Relaxed structures from a DFT study of Li on Zr's site in ZrO2 (P21/c)

They can include metastable forms and reference structures, such as a clean host or a free molecule. Learned potentials proposed many of the starting structures, and made any amorphous part.

A periodic cell (LiO96Zr47, net moment 1 μB), relaxed in r2SCAN:
144
Lattice="-4.2817 -10.4501 -5.2588 4.2817 -10.4501 5.2588 -11.1779 5.2251 5.2588" pbc="T T T"
Zr -3.363 -10.204 -3.727
O -4.947 -9.073 -2.781
O -4.503 -11.752 -2.519
O -4.464 -6.536 -2.516
O -7.698 -9.387 -2.047
O -2.642 -14.79 -1.821
O -2.629 -9.558 -1.828
O -2.613 -4.332 -1.813
Zr -6.064 -10.63 -1.564
Zr -6.069 -5.465 -1.526
Zr -3.839 -13.275 -1.117
Zr -8.979 -8.057 -1.104
Zr -3.807 -8.041 -1.092
O -2.019 -17.399 -0.752
O -2.109 -12.182 -0.815
O -7.291 -12.085 -0.797
O -12.394 -6.969 -0.817
O -7.284 -6.91 -0.756
O -2.09 -6.943 -0.789
O -0.249 -9.189 -0.164
O -0.167 -19.631 -0.124
O -5.406 -14.367 -0.132
O -0.227 -14.411 -0.115
O -10.548 -9.185 -0.096
O -5.388 -9.17 -0.137
O -10.536 -3.951 -0.133
O -5.395 -3.98 -0.121
O -0.242 -3.968 -0.104
O -4.914 -11.704 0.107
O -10.072 -6.501 0.121
O -4.928 -6.508 0.121
O -8.172 -8.8 0.741
O -3.057 -13.981 0.791
O -3.046 -8.728 0.805
O -13.339 -3.478 0.814
O -8.21 -3.523 0.788
O -3.059 -3.508 0.802
Zr -1.238 -17.992 1.049
Zr -1.376 -12.862 1.112
Zr -6.475 -12.819 1.094
Zr -11.647 -7.634 1.105
Zr -6.494 -7.622 1.105
Zr -11.619 -2.384 1.098
Zr -6.523 -2.409 1.081
Zr -1.359 -2.389 1.115
Zr -1.307 -7.617 1.151
Zr 0.796 -10.276 1.428
Zr -4.279 -15.473 1.503
Zr 0.928 -15.427 1.545
Zr -9.413 -10.242 1.533
Zr -4.223 -10.227 1.526
Zr -9.416 -5.015 1.524
Zr -4.259 -5.009 1.538
Zr 0.867 -5.03 1.546
Zr -4.398 0.147 1.547
O -2.584 -16.69 1.845
O -2.517 -11.341 1.826
O -2.594 -6.154 1.839
O -12.836 -6.103 1.81
O -7.687 -0.89 1.834
O -2.581 -0.903 1.82
O -7.694 -11.349 1.851
O -7.721 -6.158 1.864
O -5.824 -14.332 2.496
O -0.682 -14.332 2.515
O -0.613 -9.191 2.455
O -10.962 -9.102 2.511
O -5.811 -9.113 2.512
O -10.978 -3.886 2.494
O -5.845 -3.874 2.517
O -0.689 -3.839 2.517
O -5.869 1.333 2.588
O -5.342 -11.792 2.737
O -0.161 -11.793 2.747
O -10.513 -6.572 2.75
O -0.259 -6.482 2.672
O -10.497 -1.352 2.745
O -5.358 -1.33 2.746
O -5.357 -17.029 2.751
O -10.505 -11.802 2.754
O -5.376 -6.566 2.762
O -8.647 -14.792 3.435
O -3.481 -14.789 3.409
O -3.47 -9.551 3.445
O -8.625 -9.53 3.434
O -8.656 -4.336 3.44
O -3.495 -4.316 3.432
O -8.675 0.841 3.467
Zr -6.922 -15.904 3.725
Zr -12.115 -10.691 3.74
Zr -6.906 -10.657 3.73
Zr -12.102 -5.455 3.708
Zr -1.763 -5.471 3.734
Zr -6.936 -5.439 3.744
Zr -12.072 -0.227 3.742
Zr -1.699 -10.594 3.759
Zr -6.954 -0.231 3.764
Zr -9.798 -13.266 4.144
Zr -4.664 -13.28 4.132
Li 0.461 -7.502 4.121
Zr 0.456 -13.29 4.158
Zr -9.849 -8.066 4.15
Zr -4.69 -8.058 4.166
Zr -9.852 -2.832 4.154
Zr -4.685 -2.836 4.162
Zr -9.823 2.358 4.179
O -2.952 -12.166 4.441
O 1.493 -9.678 4.434
O -8.094 -12.166 4.451
O 2.215 -12.172 4.456
O -8.172 -6.886 4.531
O -2.998 -6.947 4.464
O -8.124 -1.766 4.468
O -6.299 -9.152 5.153
O -6.262 -3.949 5.151
O -1.191 -9.259 5.305
O -0.627 -11.78 5.371
O -10.862 -11.712 5.405
O -5.765 -11.701 5.368
O -10.977 -6.499 5.355
O -5.813 -6.484 5.397
O -0.695 -6.438 5.396
O -10.928 -1.287 5.36
O -5.805 -1.27 5.384
O -10.915 3.951 5.383
O 1.487 -9.151 5.66
O -9.098 -8.666 6.097
O -3.962 -8.705 6.088
O -9.13 -3.504 6.147
O -3.922 -3.484 6.055
O -9.088 1.736 6.078
Zr -2.179 -7.634 6.333
Zr -7.388 -7.574 6.394
Zr -7.388 -2.408 6.383
Zr -5.129 -10.217 6.781
Zr -5.094 -4.998 6.775
O -8.53 -11.311 7.078
O -3.404 -6.101 7.081
O -8.549 -0.868 7.072
O -8.607 -5.996 7.232
O -6.701 -9.091 7.778
O -6.716 -3.899 7.791
O -6.211 -6.574 8.023
Zr -7.661 -5.483 9.052

A periodic cell (LiO96Zr47, charge -1), relaxed in r2SCAN:
144
Lattice="-4.2817 -10.4501 -5.2588 4.2817 -10.4501 5.2588 -11.1779 5.2251 5.2588" pbc="T T T"
Zr -3.361 -10.203 -3.732
O -4.936 -9.099 -2.779
O -4.485 -11.769 -2.511
O -4.483 -6.554 -2.52
O -7.661 -9.374 -2.08
O -2.617 -14.759 -1.85
O -2.613 -9.551 -1.834
O -2.625 -4.361 -1.82
Zr -6.054 -10.65 -1.572
Zr -6.064 -5.471 -1.531
Zr -3.829 -13.284 -1.118
Zr -8.967 -8.065 -1.124
Zr -3.816 -8.051 -1.108
O -2.103 -12.174 -0.804
O -7.297 -12.081 -0.775
O -12.407 -6.952 -0.812
O -2.096 -6.948 -0.794
O -2.046 -17.31 -0.745
O -7.289 -6.904 -0.75
O -0.238 -9.186 -0.17
O -0.134 -19.622 -0.114
O -5.399 -14.371 -0.137
O -0.218 -14.407 -0.122
O -10.539 -9.182 -0.121
O -5.394 -9.175 -0.141
O -10.522 -3.952 -0.136
O -5.397 -3.981 -0.121
O -0.235 -3.98 -0.109
O -4.916 -11.711 0.109
O -10.07 -6.503 0.118
O -4.929 -6.514 0.121
O -8.163 -8.813 0.721
O -3.043 -13.997 0.781
O -3.055 -8.738 0.794
O -13.31 -3.497 0.806
O -8.196 -3.523 0.794
O -3.055 -3.545 0.793
Zr -1.319 -18.031 1.007
Zr -1.369 -12.859 1.113
Zr -6.482 -12.827 1.095
Zr -11.65 -7.632 1.097
Zr -6.492 -7.627 1.101
Zr -1.313 -7.622 1.141
Zr -11.612 -2.387 1.095
Zr -6.499 -2.396 1.085
Zr -1.355 -2.414 1.12
Zr -4.276 -15.477 1.499
Zr 0.916 -15.453 1.536
Zr 0.791 -10.259 1.453
Zr -9.409 -10.242 1.523
Zr -4.229 -10.231 1.52
Zr -9.406 -5.015 1.521
Zr -4.256 -5.016 1.541
Zr 0.876 -5.039 1.542
Zr -4.308 0.187 1.473
O -2.539 -11.363 1.828
O -2.596 -6.171 1.846
O -12.833 -6.113 1.817
O -7.691 -0.894 1.83
O -2.605 -16.697 1.865
O -7.697 -11.355 1.858
O -7.722 -6.17 1.87
O -2.58 -0.975 1.86
O -0.68 -9.205 2.419
O -5.82 -14.338 2.493
O -0.683 -14.344 2.506
O -10.948 -9.093 2.495
O -5.818 -9.116 2.507
O -10.964 -3.886 2.491
O -5.839 -3.879 2.518
O -0.682 -3.863 2.517
O -5.827 1.327 2.552
O -10.495 -11.793 2.749
O -5.347 -11.798 2.741
O -0.174 -11.803 2.743
O -0.246 -6.505 2.67
O -10.494 -1.349 2.745
O -5.341 -1.327 2.727
O -5.36 -17.03 2.753
O -10.506 -6.569 2.754
O -5.378 -6.571 2.765
O -8.631 -14.778 3.428
O -3.475 -14.783 3.407
O -3.486 -9.56 3.439
O -8.619 -9.522 3.426
O -8.646 -4.336 3.438
O -3.483 -4.317 3.43
O -8.659 0.868 3.45
Zr -6.921 -15.905 3.721
Zr -12.099 -10.679 3.736
Zr -6.905 -10.661 3.734
Zr -12.093 -5.455 3.71
Zr -1.744 -5.493 3.734
Zr -6.932 -5.442 3.749
Zr -12.076 -0.235 3.739
Zr -6.934 -0.229 3.736
Zr -1.706 -10.598 3.751
Zr -9.804 -13.269 4.146
Zr -4.654 -13.282 4.135
Li 0.532 -7.711 4.095
Zr 0.462 -13.305 4.154
O 1.6 -9.495 4.18
Zr -9.838 -8.062 4.154
Zr -4.693 -8.063 4.167
Zr -9.841 -2.831 4.153
Zr -4.678 -2.836 4.154
Zr -9.841 2.378 4.168
O -8.096 -12.157 4.458
O -2.947 -12.164 4.451
O 2.211 -12.233 4.461
O -8.171 -6.884 4.539
O -3.003 -6.95 4.461
O -8.116 -1.757 4.459
O -6.299 -9.156 5.155
O -6.263 -3.951 5.15
O -1.197 -9.256 5.264
O -0.604 -11.775 5.36
O -10.878 -11.731 5.402
O -5.76 -11.703 5.369
O -10.969 -6.489 5.367
O -5.816 -6.487 5.403
O -0.706 -6.44 5.403
O -10.928 -1.292 5.353
O -5.8 -1.269 5.376
O -10.948 3.961 5.393
O 1.518 -9.148 5.615
O -9.099 -8.677 6.101
O -3.957 -8.713 6.078
O -9.127 -3.498 6.141
O -3.925 -3.494 6.054
O -9.088 1.735 6.061
Zr -2.175 -7.637 6.327
Zr -7.397 -7.561 6.416
Zr -7.38 -2.406 6.382
Zr -5.129 -10.212 6.782
Zr -5.113 -5.004 6.794
O -8.531 -11.324 7.075
O -3.414 -6.115 7.088
O -8.54 -0.868 7.066
O -8.625 -5.999 7.227
O -6.705 -9.092 7.778
O -6.714 -3.884 7.794
O -6.243 -6.56 8.03
Zr -7.781 -5.446 9.1

A periodic cell (LiO96Zr47, charge -3), relaxed in r2SCAN:
144
Lattice="-4.2817 -10.4501 -5.2588 4.2817 -10.4501 5.2588 -11.1779 5.2251 5.2588" pbc="T T T"
Zr -3.378 -10.227 -3.732
O -4.937 -9.096 -2.748
O -4.472 -11.788 -2.511
O -4.465 -6.565 -2.509
O -2.633 -14.815 -1.811
O -2.633 -9.586 -1.796
O -7.721 -9.522 -1.826
O -2.631 -4.363 -1.802
Zr -6.062 -10.664 -1.538
Zr -6.066 -5.445 -1.529
Zr -3.833 -13.301 -1.091
Zr -3.818 -8.053 -1.1
Zr -8.994 -8.041 -1.136
O -2.05 -17.444 -0.835
O -7.244 -12.17 -0.816
O -2.089 -12.206 -0.829
O -12.406 -6.976 -0.803
O -7.215 -6.963 -0.808
O -2.074 -6.979 -0.837
O -0.229 -19.634 -0.114
O -5.436 -14.384 -0.109
O -0.248 -14.415 -0.112
O -10.567 -9.168 -0.08
O -5.382 -9.182 -0.115
O -0.233 -9.18 -0.121
O -10.54 -3.961 -0.123
O -5.385 -3.975 -0.111
O -0.245 -3.961 -0.116
O -4.908 -11.716 0.117
O -10.084 -6.512 0.148
O -4.894 -6.503 0.123
O -3.082 -13.952 0.809
O -8.217 -8.712 0.813
O -3.064 -8.7 0.824
O -13.376 -3.47 0.834
O -8.22 -3.5 0.815
O -3.067 -3.477 0.822
Zr -1.337 -18.062 1.097
Zr -1.366 -12.858 1.106
Zr -6.487 -12.837 1.106
Zr -11.649 -7.619 1.112
Zr -6.485 -7.619 1.108
Zr -1.329 -7.609 1.099
Zr -11.627 -2.394 1.091
Zr -6.489 -2.392 1.112
Zr -1.346 -2.376 1.113
Zr -4.313 -15.534 1.512
Zr 0.901 -15.453 1.532
Zr -9.406 -10.215 1.526
Zr -4.25 -10.226 1.533
Zr 0.898 -10.221 1.541
Zr -9.416 -5.011 1.515
Zr -4.245 -5.012 1.537
Zr 0.89 -5.007 1.528
Zr -4.302 0.277 1.533
O -2.497 -16.534 1.802
O -7.672 -11.301 1.811
O -2.518 -11.325 1.796
O -12.83 -6.088 1.819
O -7.69 -6.112 1.815
O -2.495 -6.063 1.767
O -7.671 -0.88 1.817
O -2.528 -0.866 1.812
O -5.829 -14.308 2.512
O -0.666 -14.323 2.516
O -10.99 -9.101 2.527
O -5.82 -9.106 2.513
O -0.685 -9.103 2.5
O -10.987 -3.895 2.506
O -5.84 -3.888 2.509
O -0.665 -3.867 2.515
O -5.784 1.286 2.608
O -10.497 -11.792 2.741
O -5.344 -11.788 2.743
O -5.362 -6.557 2.739
O -0.191 -6.58 2.7
O -10.52 -1.372 2.744
O -5.341 -1.365 2.746
O -0.194 -11.794 2.757
O -10.512 -6.572 2.763
O -5.224 -16.92 2.858
O -3.466 -14.768 3.44
O -3.497 -9.608 3.441
O 1.652 -9.574 3.44
O -8.659 -4.36 3.439
O -3.506 -4.339 3.448
O -8.665 -14.792 3.479
O -8.669 -9.573 3.453
O -8.679 0.85 3.473
Zr -6.919 -15.945 3.667
Zr -12.086 -10.685 3.731
Zr -6.916 -10.654 3.735
Zr -6.916 -5.451 3.732
Zr -12.08 -5.447 3.744
Zr -12.067 -0.223 3.723
Zr -6.898 -0.178 3.715
Zr -1.756 -10.67 3.755
Zr -1.769 -5.49 3.768
Zr -9.84 -13.284 4.15
Zr -4.684 -13.297 4.145
Zr -9.823 -2.83 4.148
Zr 0.462 -13.28 4.168
Zr -9.852 -8.057 4.169
Zr -4.607 -8.051 4.212
Zr 0.407 -8.039 4.201
Zr -4.689 -2.834 4.153
Zr -9.843 2.389 4.156
O -2.958 -6.953 4.331
O -8.108 -12.185 4.438
O 2.2 -12.194 4.437
O -8.133 -6.953 4.447
O -8.099 -1.756 4.433
O -2.957 -12.191 4.451
O -1.027 -9.27 5.105
O -6.35 -9.184 5.137
O -6.264 -3.949 5.125
O -0.489 -6.421 5.273
O -0.629 -11.761 5.395
O -10.923 -11.711 5.378
O -5.776 -11.714 5.365
O -10.956 -6.494 5.387
O -5.801 -6.487 5.372
O -10.928 -1.264 5.359
O -5.782 -1.245 5.371
O -10.941 3.962 5.379
O -9.109 -8.695 6.09
O -4.028 -8.728 6.06
O 1.242 -8.704 6.082
O -9.088 -3.485 6.075
O -3.958 -3.435 6.09
O -9.109 1.749 6.091
Li -2.426 -7.655 6.306
Zr -7.347 -2.398 6.35
Zr -7.35 -7.62 6.355
Zr -5.105 -10.195 6.764
Zr -5.052 -5.038 6.804
O -8.539 -11.312 7.057
O -8.553 -6.098 7.068
O -3.38 -6.031 7.086
O -8.539 -0.867 7.057
O -6.712 -9.105 7.778
O -6.706 -3.875 7.775
O -6.228 -6.575 8.007
Zr -7.805 -5.428 8.978
